Relaxed structures from a DFT study of these cases:
- an O vacancy with added F near the interface of amorphous HfO2 on amorphous InGaZn4O7
- an O vacancy near the interface of amorphous HfO2 on amorphous InGaZn4O7

They can include metastable forms and reference structures, such as a clean host or a free molecule. Learned potentials proposed many of the starting structures, and made any amorphous part.

A periodic cell (FGa11Hf40In11O157Zn44, net moment 1 μB), relaxed in r2SCAN:
264
Lattice="11 0 0 0 11 0 0 0 26.5684" pbc="T T T"
O 4.362 8.608 0.167
O 10.942 7.112 0.585
O 2.924 6.48 0.676
In 1.497 2.513 0.825
O 6.75 8.965 0.943
O 9.703 9.496 0.908
Zn 7.322 7.109 1.145
Zn 0.145 10.79 1.054
O 6.158 5.549 1.342
Zn 5.903 1.785 1.425
O 1.302 4.466 1.468
Zn 2.834 8.366 1.48
O 1.83 9.956 1.546
In 7.974 10.507 1.61
O 5.157 10.975 1.554
O 10.867 1.584 2.015
Zn 4.413 6.03 1.982
Zn 3.311 0.053 2.163
Zn 10.165 7.941 2.204
O 7.804 1.44 2.335
O 2.635 1.865 2.463
Zn 5.522 9.142 2.542
O 5.425 3.222 2.604
O 8.909 4.131 2.674
Zn 6.935 4.364 2.701
Ga 9.309 2.365 2.768
O 8.422 7.262 2.799
O 4.223 7.801 2.897
Zn 1.473 5.172 3.212
O 3.453 5.415 3.617
O 7.042 9.958 3.598
Zn 0.991 1.845 3.701
In 3.743 3.215 3.733
O 0.125 6.511 3.657
O 10.262 9.177 3.923
O 3.996 10.586 4.017
In 9.052 5.716 4.122
Zn 5.792 0.259 4.376
O 1.725 3.525 4.438
O 9.971 1.886 4.511
Zn 8.215 8.706 4.475
O 7.104 4.887 4.626
Ga 3.614 7.037 4.626
O 2.195 8.36 4.585
Zn 10.156 10.95 4.716
Ga 0.411 7.96 4.772
O 5.03 2.067 5.038
O 1.278 0.306 5.085
Ga 2.744 10.038 5.171
Zn 6.374 3.366 5.463
O 8.284 7.207 5.677
O 5.057 7.384 5.72
Zn 1.059 4.699 5.907
O 10.061 4.971 5.859
Zn 9.574 3.078 6.097
Zn 6.539 6.15 6.093
O 8.904 10.397 6.096
O 2.397 6.107 6.25
O 6.018 10.854 6.382
Ga 1.192 1.365 6.631
O 0.104 7.946 6.58
O 7.779 2.43 6.721
Zn 5.376 8.993 6.74
Zn 4.684 1.309 6.77
Ga 7.701 0.514 6.922
O 0.473 3.01 6.919
O 5.359 4.509 6.865
O 3.31 9.5 6.885
In 9.478 6.585 7.322
O 2.861 1.14 7.389
Zn 10.212 9.581 7.364
Zn 3.726 5.313 7.464
Zn 2.012 7.687 7.54
O 0.106 0.32 7.7
O 7.638 5.539 7.96
O 6.361 8.362 8.349
In 6.592 3.668 8.404
O 5.242 2.03 8.503
Ga 2.682 10.479 8.462
O 7.725 0.285 8.735
Zn 0.664 3.903 8.708
O 10.706 5.586 8.716
O 9.413 8.405 8.746
O 3.514 6.925 8.829
O 1.476 9.111 8.829
O 2.626 4.168 8.86
Zn 3.331 2.381 9.208
Ga 0.259 0.947 9.437
Zn 4.653 8.379 9.461
Zn 5.771 0.555 9.61
In 6.744 6.479 9.59
O 4.216 10.273 9.585
O 2.064 0.802 9.823
O 10.703 2.621 9.807
In 7.726 9.359 9.798
O 5.361 4.909 10.008
In 10.958 8.962 10.295
Zn 8.29 1.371 10.382
O 7.383 3.142 10.384
In 3.315 5.531 10.421
Ga 10.299 5.943 10.447
O 10.133 10.894 10.381
O 8.447 6.152 10.854
O 6.075 8.006 10.865
O 4.075 2.132 11.045
O 0.568 7.132 11.042
O 6.924 10.991 11.08
Zn 5.594 3.367 11.354
In 3.364 0.022 11.518
O 8.957 8.893 11.5
Zn 8.426 4.301 11.608
O 10.426 4.583 11.703
Zn 10.79 2.662 11.77
O 1.607 9.832 11.897
O 2.307 4.618 12.036
O 3.733 6.918 12.076
Zn 2.091 7.989 12.127
O 9.09 1.622 12.212
Zn 9.443 10.653 12.254
Zn 2.733 2.684 12.415
Zn 8.3 7.405 12.521
Ga 5.188 7.965 12.59
O 4.734 9.759 12.566
Zn 6.405 10.772 12.933
O 1.003 1.893 13.016
Zn 0.635 5.454 13.011
O 5.178 4.059 13.136
O 6.573 7.044 13.435
O 3.692 0.953 13.463
O 8.192 4.115 13.536
Zn 3.527 5.149 13.555
Zn 1.074 10.886 13.615
O 6.473 1.643 13.662
Ga 8.206 2.267 13.738
O 1.404 7.147 13.723
O 9.541 6.694 13.854
O 10.229 9.966 13.882
Zn 6.497 5.096 14.015
Zn 10.76 8.126 14.296
O 7.169 9.615 14.33
O 3.005 3.263 14.372
O 0.018 4.351 14.597
Zn 4.116 10.298 14.585
Hf 4.804 2.282 14.664
O 4.565 8.25 14.704
O 2.213 9.738 14.821
O 9.135 1.386 15.016
Hf 1.171 2.77 15.075
Hf 9.322 5.288 15.29
Hf 2.603 7.751 15.338
O 3.182 5.822 15.364
Hf 8.779 10.303 15.406
O 1.111 0.773 15.453
Hf 6.55 7.855 15.543
O 7.298 5.901 15.641
O 4.825 0.72 16
O 5.233 3.819 16.005
O 0.658 7.927 16.116
O 8.514 8.324 16.148
O 8.268 3.749 16.176
O 10.917 2.259 16.622
O 7.655 0.418 16.717
O 10.304 10.036 16.697
O 2.13 3.425 16.84
Hf 1.354 10.233 16.869
O 5.332 6.542 17.005
O 5.914 9.094 17.048
Hf 8.878 2.102 17.072
Hf 3.559 4.828 17.097
O 9.812 5.973 17.11
O 2.942 8.783 17.111
Hf 6.683 4.671 17.386
Hf 10.174 7.972 17.501
Hf 5.853 0.076 17.682
O 1.836 0.714 18.072
Hf 4.466 7.95 18.18
O 7.351 2.832 18.313
Hf 0.993 2.45 18.448
O 10.16 3.467 18.419
O 3.002 6.302 18.402
F 9.995 0.887 18.486
O 4.961 4.286 18.512
O 0.541 9.206 18.618
O 7.651 5.864 18.783
O 4.638 9.927 18.946
O 8.79 8.576 18.977
O 7.314 0.168 19.172
O 5.084 1.546 19.215
O 2.28 3.863 19.326
Hf 9.539 5.17 19.284
O 0.166 6.686 19.258
Hf 9.102 10.498 19.757
O 5.56 7.422 19.854
Hf 4.174 3.291 20.1
Hf 1.767 5.696 20.167
Hf 7.15 2.038 20.306
Hf 7.588 7.62 20.304
O 0.561 2.013 20.477
O 8.534 3.717 20.532
Hf 1.075 8.887 20.469
Hf 4.347 0.015 20.572
O 2.364 10.404 20.637
O 2.634 7.576 20.779
O 8.898 1.177 20.855
O 10.882 4.697 20.855
O 8.902 6.398 21.034
O 10.764 10.348 21.062
O 3.325 1.733 21.161
O 5.86 3.431 21.155
O 3.555 5.029 21.272
O 8.252 9.5 21.339
O 6.101 0.569 21.503
Hf 9.97 2.769 21.569
Hf 4.651 7.334 21.713
Hf 1.55 0.858 21.846
O 4.684 9.44 21.866
O 10.925 7.926 22.067
O 6.659 7.968 22.193
O 1.375 5.867 22.391
Hf 10.153 5.892 22.562
O 5.741 5.869 22.685
Hf 6.531 10.04 22.743
O 7.809 2.506 22.767
O 1.66 3.119 22.881
Hf 9.918 9.832 22.934
O 10.802 1.149 22.982
Hf 6.518 4.044 23.029
O 1.446 9.699 23.006
Hf 2.87 4.564 23.18
O 10.257 3.91 23.268
O 3.578 7.346 23.416
O 8.246 5.457 23.532
Hf 1.539 7.67 23.453
O 4.588 3.45 23.649
O 8.266 10.843 23.587
O 2.444 0.906 23.752
O 8.855 8.214 23.798
Hf 7.075 7.072 24.126
O 5.695 0.573 24.279
Hf 0.443 2.478 24.516
O 10.962 6.72 24.523
O 6.04 8.889 24.539
Hf 7.74 1.477 24.671
O 10.717 9.715 24.838
Hf 4.047 1.844 24.872
O 2.449 5.665 24.861
O 7.13 3.545 25.046
Zn 9.073 4.132 24.978
Hf 1.809 10.423 24.992
O 9.507 2.075 25.193
O 5.576 6.11 25.291
O 2.114 8.415 25.28
O 2.34 2.933 25.499
Hf 3.89 7.159 25.499
Hf 9.831 8.088 25.692
O 3.62 0.015 25.825
O 10.933 4.12 25.775
O 8.162 7.013 25.948
O 0.819 0.89 26.053
Hf 5.529 10.173 26.107
Zn 5.857 4.387 26.312
O 7.242 0.394 26.362
O 5.013 2.609 26.43
Hf 1.074 5.648 26.411

A periodic cell (FGa11Hf40In11O157Zn44, charge +1), relaxed in r2SCAN:
264
Lattice="11 0 0 0 11 0 0 0 26.5684" pbc="T T T"
O 4.37 8.595 0.16
O 10.949 7.104 0.583
O 2.931 6.463 0.667
In 1.526 2.496 0.826
O 6.755 8.957 0.945
O 9.711 9.488 0.905
Zn 0.157 10.781 1.049
Zn 7.328 7.102 1.146
O 6.164 5.542 1.339
Zn 5.902 1.781 1.443
O 1.312 4.45 1.463
Zn 2.842 8.356 1.475
O 1.837 9.946 1.547
In 7.983 10.5 1.609
O 5.168 10.968 1.555
O 10.882 1.576 2.005
Zn 4.418 6.017 1.982
Zn 3.32 0.037 2.169
Zn 10.177 7.935 2.205
O 7.812 1.438 2.32
O 2.649 1.853 2.47
Zn 5.53 9.134 2.549
O 5.43 3.223 2.613
O 8.92 4.126 2.663
Zn 6.947 4.357 2.696
Ga 9.32 2.36 2.753
O 8.431 7.256 2.797
O 4.227 7.793 2.89
Zn 1.475 5.16 3.209
O 3.453 5.409 3.617
O 7.05 9.954 3.599
Zn 0.997 1.836 3.701
In 3.746 3.211 3.741
O 0.132 6.504 3.656
O 10.266 9.169 3.926
O 4.006 10.569 4.021
In 9.064 5.705 4.115
Zn 5.798 0.251 4.381
O 1.727 3.515 4.44
O 9.976 1.88 4.5
Zn 8.218 8.685 4.453
O 7.117 4.879 4.622
Ga 3.617 7.034 4.618
O 2.198 8.352 4.586
Zn 10.155 10.945 4.704
Ga 0.415 7.952 4.776
O 5.035 2.058 5.041
O 1.282 0.3 5.09
Ga 2.745 10.03 5.173
Zn 6.377 3.36 5.45
O 8.29 7.2 5.673
O 5.058 7.378 5.716
Zn 1.065 4.686 5.909
O 10.069 4.962 5.858
Zn 9.577 3.069 6.085
Zn 6.545 6.146 6.077
O 8.915 10.41 6.101
O 2.395 6.1 6.255
O 6.022 10.849 6.39
Ga 1.196 1.353 6.637
O 0.109 7.945 6.586
O 7.782 2.429 6.723
Zn 5.38 8.989 6.726
Zn 4.687 1.305 6.773
Ga 7.704 0.515 6.922
O 0.468 2.994 6.927
O 5.368 4.507 6.859
O 3.303 9.492 6.891
In 9.485 6.573 7.312
O 2.866 1.139 7.4
Zn 10.202 9.576 7.353
Zn 3.733 5.308 7.452
Zn 2.017 7.683 7.539
O 0.142 0.289 7.723
O 7.65 5.532 7.958
O 6.366 8.359 8.342
In 6.607 3.661 8.388
O 5.249 2.03 8.508
Ga 2.68 10.473 8.467
O 7.735 0.284 8.739
Zn 0.668 3.895 8.707
O 10.709 5.579 8.718
O 9.412 8.404 8.749
O 3.526 6.917 8.829
O 2.63 4.163 8.859
O 1.507 9.082 8.873
Zn 3.337 2.376 9.195
Zn 4.651 8.386 9.435
Ga 0.271 0.941 9.451
Zn 5.79 0.548 9.596
In 6.737 6.481 9.569
O 4.229 10.278 9.583
O 2.075 0.8 9.835
O 10.732 2.617 9.839
In 7.723 9.358 9.795
O 5.365 4.912 10.005
In 10.94 8.951 10.282
Zn 8.302 1.371 10.386
O 7.388 3.136 10.378
In 3.32 5.522 10.411
Ga 10.283 5.932 10.44
O 10.145 10.893 10.405
O 8.433 6.154 10.851
O 6.075 8.015 10.853
O 4.065 2.151 11.052
O 0.539 7.125 11.072
O 6.935 10.998 11.088
Zn 5.599 3.373 11.337
In 3.379 0.046 11.51
O 8.948 8.898 11.507
Zn 8.417 4.299 11.595
O 10.416 4.582 11.715
Zn 10.797 2.663 11.799
O 1.632 9.85 11.914
O 2.284 4.648 12.041
O 3.735 6.922 12.087
Zn 2.1 8.002 12.082
O 9.101 1.63 12.228
Zn 9.413 10.65 12.262
Zn 2.736 2.72 12.403
Zn 8.273 7.405 12.505
Ga 5.183 8.003 12.554
O 4.728 9.793 12.571
Zn 6.407 10.784 12.938
Zn 0.603 5.555 12.973
O 1.006 1.887 13.094
O 5.166 4.082 13.114
O 6.537 7.082 13.444
O 3.663 0.993 13.485
O 8.182 4.132 13.527
Zn 3.534 5.224 13.535
Zn 1.05 10.886 13.568
O 6.47 1.662 13.657
Ga 8.202 2.283 13.739
O 1.396 7.241 13.714
O 9.549 6.71 13.817
O 10.227 10.01 13.911
Zn 6.476 5.118 13.994
Zn 10.728 8.157 14.314
O 7.164 9.638 14.344
O 3.015 3.332 14.356
O 0.028 4.405 14.607
Zn 4.075 10.358 14.621
Hf 4.817 2.311 14.653
O 4.51 8.34 14.723
O 9.114 1.407 15.036
Hf 1.212 2.899 15.029
O 2.108 9.945 14.963
Hf 9.28 5.316 15.261
Hf 2.582 7.82 15.325
O 3.144 5.891 15.364
Hf 8.771 10.293 15.437
Hf 6.531 7.88 15.542
O 7.274 5.915 15.621
O 0.785 0.957 15.719
O 4.825 0.768 16.008
O 5.213 3.855 15.978
O 8.264 3.751 16.15
O 0.638 7.955 16.124
O 8.501 8.311 16.133
O 0.062 1.956 16.555
O 7.644 0.413 16.722
O 2.094 3.474 16.828
O 10.263 10.022 16.788
O 5.314 6.555 16.993
Hf 1.32 10.202 16.983
Hf 8.852 2.1 17.056
Hf 3.551 4.873 17.09
O 9.786 5.966 17.068
O 2.921 8.784 17.129
O 5.9 9.108 17.052
Hf 6.675 4.673 17.365
Hf 10.172 7.928 17.533
Hf 5.841 0.091 17.693
O 1.869 0.716 18.114
O 10.236 3.445 18.199
Hf 4.466 7.96 18.19
O 7.338 2.804 18.263
O 3.006 6.312 18.421
F 9.958 0.925 18.51
Hf 1.024 2.454 18.498
O 4.957 4.293 18.487
O 0.567 9.15 18.673
O 7.666 5.824 18.754
O 8.784 8.551 18.976
O 4.624 9.939 18.953
O 7.307 0.149 19.172
O 5.103 1.552 19.221
Hf 9.551 5.096 19.232
O 0.139 6.602 19.19
O 2.295 3.865 19.325
O 5.567 7.41 19.849
Hf 9.102 10.475 19.756
Hf 4.201 3.315 20.102
Hf 1.751 5.693 20.167
Hf 7.154 2.009 20.297
Hf 7.596 7.594 20.313
O 8.582 3.634 20.423
O 0.54 2.017 20.475
Hf 1.111 8.926 20.548
Hf 4.359 0.03 20.585
O 2.377 10.446 20.67
O 10.878 4.662 20.826
O 2.628 7.565 20.794
O 8.879 1.129 20.886
O 8.899 6.34 21.006
O 3.338 1.768 21.147
O 5.898 3.444 21.137
O 10.75 10.353 21.067
O 3.554 5.019 21.277
O 8.247 9.472 21.329
O 6.106 0.577 21.521
Hf 9.937 2.736 21.598
Hf 4.655 7.321 21.717
Hf 1.569 0.909 21.87
O 4.7 9.433 21.852
O 10.926 7.899 22.055
O 6.663 7.947 22.196
O 1.367 5.835 22.38
Hf 10.15 5.876 22.545
O 7.854 2.54 22.748
O 5.739 5.855 22.683
Hf 6.54 10.021 22.742
O 1.656 3.07 22.876
Hf 9.92 9.829 22.942
O 10.812 1.138 23
Hf 6.513 4.04 23.034
O 1.437 9.66 22.987
Hf 2.86 4.531 23.18
O 10.26 3.908 23.265
O 3.584 7.343 23.416
O 8.247 5.455 23.525
Hf 1.539 7.634 23.461
O 4.584 3.432 23.638
O 8.271 10.852 23.57
O 2.506 0.857 23.731
O 8.852 8.222 23.802
Hf 7.08 7.067 24.135
O 5.704 0.573 24.283
Hf 0.424 2.478 24.541
O 10.953 6.71 24.517
O 6.05 8.888 24.534
Hf 7.739 1.466 24.676
O 2.437 5.66 24.841
O 10.727 9.711 24.837
Hf 4.061 1.827 24.878
O 7.126 3.532 25.039
Zn 9.065 4.139 24.977
Hf 1.822 10.407 24.979
O 9.501 2.073 25.206
O 5.581 6.097 25.286
O 2.117 8.403 25.278
O 2.339 2.927 25.481
Hf 3.894 7.145 25.497
Hf 9.836 8.084 25.695
O 3.624 0.007 25.836
O 10.922 4.122 25.774
O 8.169 7.002 25.948
O 0.833 0.881 26.039
Hf 5.535 10.163 26.114
O 7.26 0.373 26.35
Zn 5.861 4.377 26.318
O 5.017 2.601 26.438
Hf 1.076 5.638 26.415

A periodic cell (FGa11Hf40In11O157Zn44, charge +1), relaxed in r2SCAN:
264
Lattice="11 0 0 0 11 0 0 0 26.5684" pbc="T T T"
O 4.418 8.557 0.146
O 2.976 6.43 0.647
O 10.991 7.08 0.572
In 1.533 2.473 0.828
O 6.781 8.921 0.948
O 9.74 9.458 0.885
Zn 0.189 10.749 1.019
Zn 7.362 7.066 1.122
O 6.189 5.509 1.317
Zn 5.92 1.742 1.456
O 1.342 4.433 1.458
Zn 2.873 8.323 1.452
O 1.87 9.913 1.515
O 5.183 10.935 1.544
In 8.015 10.451 1.628
O 10.891 1.544 1.995
Zn 4.442 5.979 1.982
Zn 3.335 0.008 2.167
Zn 10.195 7.898 2.193
O 7.826 1.399 2.313
O 2.656 1.821 2.471
Zn 5.546 9.097 2.541
O 5.416 3.202 2.586
Ga 9.33 2.33 2.748
O 8.916 4.093 2.66
Zn 6.944 4.322 2.694
O 8.445 7.228 2.78
O 4.24 7.76 2.88
Zn 1.477 5.134 3.209
O 3.461 5.38 3.61
O 7.053 9.924 3.599
Zn 1.002 1.805 3.699
In 3.746 3.184 3.744
O 0.131 6.476 3.65
O 10.266 9.142 3.918
O 4.001 10.542 4.021
In 9.057 5.679 4.109
Zn 5.793 0.215 4.386
O 1.725 3.489 4.438
O 9.979 1.853 4.495
Zn 8.228 8.669 4.469
O 7.104 4.852 4.614
Ga 3.613 7.006 4.613
O 2.196 8.325 4.569
Zn 10.156 10.917 4.705
Ga 0.414 7.923 4.773
O 5.038 2.033 5.033
O 1.271 0.269 5.09
Ga 2.737 10.002 5.17
Zn 6.38 3.335 5.465
O 8.282 7.169 5.663
O 5.053 7.351 5.709
O 10.058 4.934 5.849
Zn 1.055 4.66 5.909
Zn 9.568 3.042 6.084
Zn 6.533 6.115 6.08
O 8.901 10.375 6.088
O 2.385 6.076 6.247
O 6.008 10.826 6.389
Ga 1.178 1.328 6.638
O 0.099 7.92 6.582
O 7.775 2.398 6.72
Zn 5.361 8.963 6.725
Zn 4.675 1.29 6.772
Ga 7.696 0.484 6.917
O 0.457 2.973 6.931
O 5.345 4.471 6.86
O 3.285 9.455 6.887
In 9.468 6.547 7.308
O 2.852 1.105 7.382
Zn 10.196 9.555 7.353
Zn 3.714 5.286 7.459
Zn 2.002 7.657 7.546
O 0.099 0.287 7.724
O 7.621 5.507 7.944
O 6.343 8.331 8.331
In 6.572 3.638 8.407
O 5.217 2.002 8.521
Ga 2.667 10.448 8.46
O 7.718 0.257 8.733
Zn 0.655 3.869 8.718
O 10.68 5.542 8.709
O 9.387 8.386 8.739
O 3.502 6.886 8.832
O 2.614 4.145 8.862
O 1.475 9.072 8.867
Zn 3.312 2.357 9.211
Zn 4.627 8.357 9.435
Ga 0.253 0.926 9.459
Zn 5.784 0.508 9.583
In 6.708 6.459 9.557
O 4.215 10.254 9.569
O 2.062 0.774 9.816
In 7.697 9.332 9.795
O 10.757 2.604 9.888
O 5.349 4.882 10.015
In 10.898 8.94 10.277
Zn 8.282 1.345 10.398
O 7.355 3.104 10.383
In 3.302 5.483 10.43
Ga 10.266 5.905 10.432
O 10.122 10.891 10.418
O 8.413 6.139 10.825
O 6.068 8.004 10.841
O 0.522 7.11 11.034
O 3.985 2.169 11.086
O 6.925 10.976 11.087
Zn 5.562 3.331 11.371
In 3.366 0.052 11.498
O 8.937 8.89 11.504
Zn 8.388 4.286 11.579
O 10.388 4.569 11.722
Zn 10.766 2.649 11.857
O 1.618 9.863 11.925
O 3.713 6.931 12.033
Zn 2.09 8.006 12.013
O 2.241 4.625 12.074
O 9.066 1.624 12.247
Zn 9.375 10.642 12.283
Zn 2.654 2.687 12.503
Zn 8.245 7.387 12.477
Ga 5.144 8.017 12.537
O 4.724 9.812 12.531
Zn 0.551 5.585 12.979
Zn 6.388 10.793 12.953
O 5.088 4.092 13.13
O 0.892 1.856 13.252
O 6.508 7.109 13.424
O 3.597 0.981 13.481
O 8.121 4.143 13.5
O 6.388 1.705 13.56
Zn 3.454 5.188 13.567
Zn 1.038 10.865 13.58
Ga 8.125 2.297 13.729
O 1.384 7.291 13.652
O 9.547 6.714 13.763
O 10.206 10.023 13.929
Zn 6.43 5.136 13.969
Zn 10.704 8.164 14.3
O 2.922 3.269 14.45
O 7.167 9.686 14.38
Hf 4.766 2.334 14.65
O 10.984 4.436 14.622
Zn 4.019 10.384 14.638
O 4.47 8.395 14.676
O 8.95 1.364 15.045
O 2.003 10.079 15.091
Hf 1.054 2.908 15.16
Hf 9.246 5.375 15.271
O 3.117 5.936 15.341
Hf 2.534 7.856 15.293
Hf 6.525 7.919 15.51
Hf 8.808 10.268 15.505
O 7.24 5.953 15.581
O 4.909 0.748 15.938
O 5.169 3.877 15.96
O 8.269 3.806 16.116
O 0.62 7.791 16.058
O 8.495 8.302 16.132
O 0.066 1.797 16.504
O 10.373 9.961 16.76
O 7.725 0.354 16.914
O 1.952 3.624 16.859
O 5.273 6.567 16.959
O 5.876 9.088 17.044
Hf 8.955 2.173 17.056
Hf 3.521 4.894 17.052
O 9.742 5.976 17.083
O 2.93 8.787 17.079
Hf 1.405 10.287 17.153
Hf 6.653 4.742 17.336
Hf 10.285 7.886 17.553
Hf 5.803 0.043 17.661
O 2.316 0.928 17.737
O 7.247 2.946 18.154
O 10.312 3.522 18.192
Hf 4.434 7.945 18.18
Hf 1.041 2.364 18.41
O 2.99 6.31 18.419
O 4.927 4.34 18.464
F 0.162 0.304 18.707
O 0.823 8.934 18.651
O 7.669 5.886 18.751
O 9.06 1.383 18.888
O 4.519 9.944 18.896
O 8.93 8.63 18.977
O 5.161 1.55 19.17
Hf 9.552 5.089 19.217
O 0.15 6.525 19.161
O 7.134 10.89 19.297
O 2.303 3.805 19.353
Hf 9.229 10.575 19.708
O 5.606 7.461 19.817
Hf 7.245 1.991 20.034
Hf 4.249 3.314 20.062
Hf 1.772 5.646 20.134
Hf 7.662 7.654 20.251
O 8.597 3.613 20.429
Hf 4.426 0.031 20.547
O 0.578 2.046 20.494
Hf 1.202 8.929 20.574
O 2.416 10.498 20.615
O 10.87 4.673 20.846
O 2.688 7.548 20.796
O 8.918 6.382 21.001
O 8.788 1.087 21.118
O 3.424 1.762 21.144
O 5.999 3.377 21.071
O 10.79 10.331 21.073
O 3.633 5.016 21.244
O 8.317 9.488 21.331
O 6.184 0.604 21.492
Hf 9.976 2.736 21.597
Hf 4.713 7.312 21.677
Hf 1.631 0.945 21.848
O 4.759 9.44 21.82
O 10.992 7.879 22.049
O 6.715 7.939 22.163
O 1.425 5.81 22.353
Hf 10.188 5.881 22.515
O 5.819 5.827 22.641
Hf 6.613 10.014 22.697
O 8 2.519 22.857
O 1.74 3.063 22.885
Hf 6.547 3.998 22.941
Hf 9.942 9.794 22.905
O 10.881 1.129 23.003
O 1.555 9.619 22.95
Hf 2.93 4.541 23.143
O 10.335 3.889 23.26
O 3.654 7.285 23.392
Hf 1.602 7.602 23.443
O 8.299 5.408 23.506
O 4.649 3.415 23.605
O 8.32 10.8 23.621
O 2.557 0.852 23.721
O 8.917 8.156 23.763
Hf 7.135 7.039 24.093
O 5.768 0.574 24.252
Hf 0.496 2.454 24.537
O 0.02 6.679 24.514
O 6.109 8.869 24.505
Hf 7.797 1.414 24.725
Hf 4.111 1.804 24.848
O 2.495 5.625 24.828
O 10.796 9.659 24.795
Zn 9.122 4.092 24.924
Hf 1.876 10.377 24.944
O 7.163 3.488 24.988
O 9.559 2.058 25.235
O 5.641 6.065 25.256
O 2.192 8.376 25.255
O 2.41 2.881 25.51
Hf 3.947 7.106 25.479
Hf 9.889 8.05 25.672
O 10.985 4.089 25.767
O 3.687 10.98 25.8
O 8.207 6.989 25.924
O 0.881 0.843 26.02
Hf 5.577 10.117 26.096
Zn 5.921 4.364 26.279
O 7.292 0.32 26.367
O 5.128 2.58 26.405
Hf 1.124 5.616 26.399
